Relaxed structures: Cd3AsCl2Br

In Cd3AsCl2Br, every Cd atom was replaced by Mn, Zn or Hg. Each began in the structure of Cd3AsCl2Br, and the atoms and the lattice relaxed within its symmetry.

Zn3AsCl2Br (Pm), relaxed in PBEsol (VASP):
{"group": "Pm", "cell": {"a": 6.502, "b": 4.052, "c": 6.963, "beta": 92.24}, "sites": [["As", "1a", 0.852, 0, 0.693], ["Br", "1b", 0.9094, 0.5, 0.1999], ["Cl", "1a", 0.3644, 0, 0.0405], ["Cl", "1b", 0.3436, 0.5, 0.5938], ["Zn", "1a", 0.0125, 0, 0.0018], ["Zn", "1a", 0.4963, 0, 0.7423], ["Zn", "1b", 0.9673, 0.5, 0.5659]]}

Mn3AsCl2Br (Pm), held on the lattice of Cd3AsCl2Br, spin-polarized, relaxed in PBEsol (VASP):
{"group": "Pm", "cell": {"a": 7.012, "b": 4.453, "c": 7.404, "beta": 95.89}, "sites": [["As", "1a", 0.8411, 0, 0.6911], ["Br", "1b", 0.9576, 0.5, 0.1988], ["Cl", "1a", 0.3541, 0, 0.0126], ["Cl", "1b", 0.3292, 0.5, 0.6204], ["Mn", "1a", 0.0135, 0, 0.0046], ["Mn", "1a", 0.4879, 0, 0.7314], ["Mn", "1b", 0.962, 0.5, 0.5783]]}
